Relaxed structures from a DFT study of VCl4 adsorbed on hydroxylated α-Al2O3(0001), with 15.3 bridging OH per nm²

They can include metastable forms and reference structures, such as a clean host or a free molecule. Learned potentials proposed many of the starting structures, and made any amorphous part.

The free adsorbate (4 Cl and 1 V atoms, net moment 1 μB), relaxed in r2SCAN+rVV10:
5
pbc="F F F"
V 0 0 0
Cl -1.462 -0.947 -1.231
Cl 1.909 -0.01 -0.951
Cl -0.513 2.041 0.346
Cl 0.066 -1.084 1.836

A slab (49 Al, 4 Cl, 21 H, 84 O and 1 V atoms, net moment 1 μB), relaxed in r2SCAN+rVV10 with the first 35 atoms held:
159
Lattice="12.5758 0 0 -6.2879 10.891 0 0 0 28" pbc="T T F"
Al 0.001 0 5
Al 8.085 1.556 5
Al 3.594 3.112 5
Al -0.897 4.668 5
Al 7.187 6.224 5
Al 2.696 7.78 5
Al -1.796 9.335 5
O 11.002 0.59 5.137
O 1.299 1.069 5.137
O 3.871 1.453 5.137
O 6.511 2.146 5.137
O 9.383 2.625 5.137
O -0.621 3.009 5.137
O 2.019 3.702 5.137
O 4.892 4.181 5.137
O 7.464 4.565 5.137
O -2.472 5.258 5.137
O 0.401 5.737 5.137
O 2.972 6.121 5.137
O 5.612 6.814 5.137
O -4.091 7.293 5.137
O -1.519 7.677 5.137
O 1.121 8.369 5.137
O 3.994 8.848 5.137
O 6.565 9.233 5.137
O -3.37 9.925 5.137
O -0.498 10.404 5.137
O 2.074 10.789 5.137
Al 5.391 1.038 6.002
Al 0.899 2.594 6.002
Al 8.984 4.149 6.002
Al 4.492 5.705 6.002
Al 0.001 7.261 6.002
Al -4.49 8.817 6.002
Al 3.594 10.373 6.002
Al 2.695 0.519 6.28
Al 10.78 2.076 6.277
Al 6.289 3.635 6.281
Al 1.798 5.188 6.279
Al -2.695 6.742 6.284
Al 5.391 8.296 6.283
Al 0.9 9.851 6.28
O 4.28 0.06 7.288
O 6.785 0.554 7.285
O 9.591 0.929 7.278
O -0.224 1.623 7.266
O 2.301 2.115 7.273
O 5.106 2.484 7.283
O 7.868 3.178 7.277
O 10.383 3.674 7.273
O 0.615 4.046 7.275
O 3.38 4.733 7.278
O 5.893 5.226 7.279
O 8.701 5.603 7.276
O -1.113 6.292 7.281
O 1.4 6.78 7.272
O 4.211 7.154 7.277
O 6.972 7.845 7.279
O -3.093 8.348 7.293
O -0.281 8.72 7.287
O 2.477 9.401 7.285
O 4.987 9.893 7.272
O -4.769 10.269 7.287
Al 12.563 0 8.14
Al 8.085 1.559 8.136
Al 3.591 3.117 8.15
Al -0.898 4.669 8.156
Al 7.19 6.227 8.158
Al 2.702 7.766 8.153
Al -1.791 9.332 8.165
Al 5.389 1.044 8.606
Al 0.89 2.616 8.594
Al 8.992 4.161 8.608
Al 4.497 5.7 8.62
Al -0.003 7.245 8.614
Al -4.494 8.815 8.626
Al 3.585 10.365 8.615
O 1.068 0.976 9.413
O 9.222 2.517 9.445
O 1.313 8.242 9.442
O 8.341 0.127 9.481
O 11.172 0.472 9.463
O 3.866 1.639 9.467
O 6.71 2.036 9.466
O -0.618 3.234 9.454
O 2.22 3.575 9.456
O 4.719 4.054 9.461
O 7.473 4.793 9.457
O -2.279 5.147 9.463
O 0.23 5.621 9.464
O 2.979 6.336 9.466
O 5.8 6.697 9.47
O 8.303 7.186 9.464
O -1.521 7.909 9.459
O 3.807 8.739 9.468
O 6.555 9.455 9.452
O -3.159 9.853 9.516
O -0.701 10.331 9.527
Al 2.585 0.551 10.287
Al 0.902 9.806 10.335
Al 10.808 2.074 10.392
Al 6.316 3.649 10.388
Al 1.826 5.167 10.403
Al -2.689 6.728 10.415
Al 5.392 8.291 10.406
Al 12.537 0.001 10.721
Al 8.139 1.623 10.686
Al 3.615 3.091 10.728
Al -0.897 4.686 10.728
Al 7.171 6.247 10.739
Al 2.677 7.804 10.736
Al -1.802 9.316 10.767
O 2.527 1.917 11.544
O 5.188 2.586 11.531
O -0.228 8.884 11.523
O -4.747 10.449 11.5
O 6.856 0.591 11.643
O 9.606 1.089 11.567
H 6.028 1.179 11.602
O -0.416 1.532 11.603
H 0.314 2.171 11.646
O 7.697 3.114 11.592
O -2.036 3.55 11.587
O 0.645 4.185 11.564
O 3.196 4.605 11.62
O 6.029 5.103 11.593
O 8.706 5.758 11.579
O -1.313 6.193 11.616
O 1.559 6.657 11.599
O 4.209 7.336 11.579
O 6.762 7.766 11.621
O -2.959 8.203 11.563
O 2.239 9.369 11.578
O 5.138 9.777 11.611
H 2.995 9.976 11.64
H 8.427 3.753 11.658
H 3.945 5.221 11.679
H -0.578 6.822 11.687
H 7.511 8.384 11.664
O -2.079 10.667 12.154
H -4.635 10.674 12.44
H 9.753 1.299 12.489
H 2.483 1.758 12.496
H 5.215 2.739 12.491
H -1.727 3.309 12.464
H 0.814 4.399 12.482
H 6.327 4.835 12.466
H 8.883 6.003 12.489
H 1.865 6.43 12.48
H 4.39 7.54 12.496
H -2.799 8.078 12.511
H -0.014 9.018 12.458
H 5.481 9.538 12.476
H 6.947 0.279 12.591
V -2.033 10.77 13.817
Cl 2.084 0.515 14.344
Cl 0.217 10.22 14.282
Cl 4.852 2 14.483
Cl -2.539 8.7 14.611

A slab (49 Al, 4 Cl, 21 H, 84 O and 1 V atoms, net moment 1 μB), relaxed in r2SCAN+rVV10 with the first 35 atoms held:
159
Lattice="12.5758 0 0 -6.2879 10.891 0 0 0 28" pbc="T T F"
Al 0.001 0 5
Al 8.085 1.556 5
Al 3.594 3.112 5
Al -0.897 4.668 5
Al 7.187 6.224 5
Al 2.696 7.78 5
Al -1.796 9.335 5
O 11.002 0.59 5.137
O 1.299 1.069 5.137
O 3.871 1.453 5.137
O 6.511 2.146 5.137
O 9.383 2.625 5.137
O -0.621 3.009 5.137
O 2.019 3.702 5.137
O 4.892 4.181 5.137
O 7.464 4.565 5.137
O -2.472 5.258 5.137
O 0.401 5.737 5.137
O 2.972 6.121 5.137
O 5.612 6.814 5.137
O -4.091 7.293 5.137
O -1.519 7.677 5.137
O 1.121 8.369 5.137
O 3.994 8.848 5.137
O 6.565 9.233 5.137
O -3.37 9.925 5.137
O -0.498 10.404 5.137
O 2.074 10.789 5.137
Al 5.391 1.038 6.002
Al 0.899 2.594 6.002
Al 8.984 4.149 6.002
Al 4.492 5.705 6.002
Al 0.001 7.261 6.002
Al -4.49 8.817 6.002
Al 3.594 10.373 6.002
Al 2.696 0.519 6.281
Al 10.78 2.075 6.281
Al 6.289 3.631 6.281
Al 1.797 5.187 6.281
Al -2.694 6.743 6.281
Al 5.391 8.299 6.282
Al 0.899 9.854 6.281
O 4.275 0.066 7.28
O 6.789 0.559 7.277
O 9.598 0.933 7.278
O -0.216 1.622 7.28
O 2.298 2.116 7.277
O 5.106 2.489 7.279
O 7.869 3.177 7.28
O 10.382 3.671 7.278
O 0.615 4.045 7.278
O 3.378 4.734 7.279
O 5.891 5.228 7.278
O 8.7 5.601 7.279
O -1.114 6.289 7.28
O 1.4 6.783 7.278
O 4.209 7.157 7.279
O 6.971 7.845 7.28
O -3.092 8.34 7.278
O -0.283 8.713 7.278
O 2.48 9.401 7.28
O 4.993 9.895 7.278
O -4.774 10.268 7.279
Al 0.002 0 8.151
Al 8.086 1.555 8.152
Al 3.594 3.111 8.152
Al -0.896 4.666 8.152
Al 7.188 6.223 8.153
Al 2.697 7.778 8.153
Al -1.794 9.334 8.152
Al 5.387 1.039 8.613
Al 0.897 2.595 8.613
Al 8.98 4.15 8.613
Al 4.49 5.706 8.613
Al -0.001 7.262 8.612
Al -4.493 8.819 8.614
Al 3.591 10.374 8.613
O 8.359 0.12 9.462
O 11.185 0.479 9.467
O 1.112 0.964 9.463
O 3.868 1.674 9.464
O 6.696 2.035 9.464
O 9.197 2.52 9.466
O -0.623 3.233 9.463
O 2.204 3.592 9.464
O 4.706 4.075 9.465
O 7.462 4.789 9.463
O -2.288 5.145 9.466
O 0.215 5.632 9.466
O 2.971 6.344 9.464
O 5.797 6.702 9.469
O 8.299 7.188 9.466
O -1.523 7.899 9.459
O 1.307 8.257 9.465
O 3.808 8.744 9.466
O 6.563 9.456 9.463
O -3.186 9.815 9.473
O -0.687 10.3 9.466
Al 2.694 0.519 10.393
Al 10.78 2.074 10.389
Al 6.29 3.629 10.388
Al 1.799 5.185 10.389
Al -2.693 6.74 10.384
Al 5.391 8.297 10.39
Al 0.899 9.852 10.389
Al 12.552 0.021 10.721
Al 8.063 1.575 10.723
Al 3.572 3.131 10.722
Al -0.919 4.688 10.723
Al 7.165 6.244 10.725
Al 2.674 7.801 10.724
Al -1.815 9.354 10.723
O 6.93 0.446 11.598
O 9.604 1.099 11.566
O -0.423 1.542 11.627
O 2.438 2.001 11.594
H 0.331 2.157 11.646
O 5.115 2.653 11.559
O 7.661 3.097 11.628
O -2.045 3.556 11.609
O 0.622 4.212 11.568
O 3.17 4.651 11.629
O 6.038 5.112 11.608
O 8.707 5.767 11.567
O -1.32 6.21 11.626
O 1.549 6.667 11.609
H -0.568 6.827 11.647
O 4.215 7.324 11.569
O 6.766 7.766 11.63
O -2.939 8.219 11.607
O -0.274 8.872 11.556
O 2.27 9.321 11.628
O 5.142 9.78 11.61
O -4.77 10.438 11.566
O -2.214 10.872 11.649
H 4.826 0.599 11.653
H 8.414 3.711 11.652
H 3.925 5.264 11.654
H 7.518 8.382 11.651
H 3.02 9.94 11.654
H 7.282 0.17 12.447
H -1.656 3.272 12.439
H 6.419 4.826 12.441
H 1.937 6.387 12.441
H -2.544 7.929 12.432
H 5.534 9.499 12.44
H 9.77 1.346 12.476
H 2.794 1.753 12.452
H 5.285 2.875 12.473
H 0.791 4.464 12.475
H 8.877 6.02 12.474
H 4.381 7.581 12.475
H -0.104 9.108 12.468
H -4.617 10.696 12.475
Cl -3.679 9.397 14.557
Cl 3.879 1.882 14.68
Cl -0.155 10.089 14.731
V -2.146 10.717 15.246
Cl -2.293 10.641 17.376
